Computed properties of Fr2CdTe2 (Ibam)

Fr2CdTe2 was derived from Fr2ZnTe2 (Ibam; itself a constructed crystal) by replacing Zn by Cd.

Structure relaxed by r2SCAN in our DFT code. Also run on that structure: the hybrid HSE06 (VASP). Relaxed separately: PBEsol (our DFT code) and r2SCAN+SOC (our DFT code).

Computing times, on virtual CPUs of a shared Intel Xeon server
Method | k-points | One run
r2SCAN (our DFT code) | 5×5×5 | 3.2 min on 2 CPUs
PBEsol (our DFT code) | 5×5×5 | 2 min on 2 CPUs
TASK (VASP) | 5×5×5 | not given
r2SCAN+SOC (our DFT code) | 5×5×5 | 2 min on 8 CPUs
HSE06 (VASP) | 3×3×3 | not given
DD-PBE0 (VASP) | 3×3×3 | not given
One run is the wall time to compute the 10-atom cell from scratch, at fixed geometry with those k-points, plus any analysis of its bands, orbitals and charges, which differs between methods. One run of DD-PBE0 (VASP) leaves out the run for its permittivity.

data_Fr2CdTe2
_symmetry_space_group_name_H-M 'Ibam'
_symmetry_Int_Tables_number 72
_cell_length_a 8.128
_cell_length_b 15.775
_cell_length_c 7.532
_cell_angle_alpha 90
_cell_angle_beta 90
_cell_angle_gamma 90
loop_
_atom_site_label
_atom_site_fract_x
_atom_site_fract_y
_atom_site_fract_z
Cd1 0 0 0.25
Te1 0.3149 0.399 0
Fr1 0.323 0.1442 0

Property | Method and value
Band gap (eV) | r2SCAN gives 2.09, HSE06 gives 2.37, PBEsol gives 1.61, r2SCAN+SOC gives 1.90
Formation energy (eV/atom) | r2SCAN gives −1.055, PBEsol gives −0.833, r2SCAN+SOC gives −1.053
Volume per atom (Å³) | r2SCAN gives 48.29, PBEsol gives 45.76, r2SCAN+SOC gives 48.13
Mean static permittivity | r2SCAN gives 8.4, PBEsol gives 9.3
Bulk modulus (GPa) | PBEsol gives 15
Harmonic-mean electron mass (m_e) | r2SCAN gives 0.216, PBEsol gives 0.186
Long-wavelength refractive index | r2SCAN gives 2.12, PBEsol gives 2.27
Shear modulus (GPa) | PBEsol gives 5
Debye temperature from elasticity (K) | PBEsol gives 87
Highest TO phonon at Γ (cm⁻¹) | r2SCAN gives 150, PBEsol gives 154

In r2SCAN the gap is indirect; the valence edge is mainly Te p; the conduction edge is mainly Fr s and Te s. TASK in the program VASP disagrees on the band gap, giving 3.40 eV.

At 0 K, r2SCAN finds no imaginary vibration at the zone centre.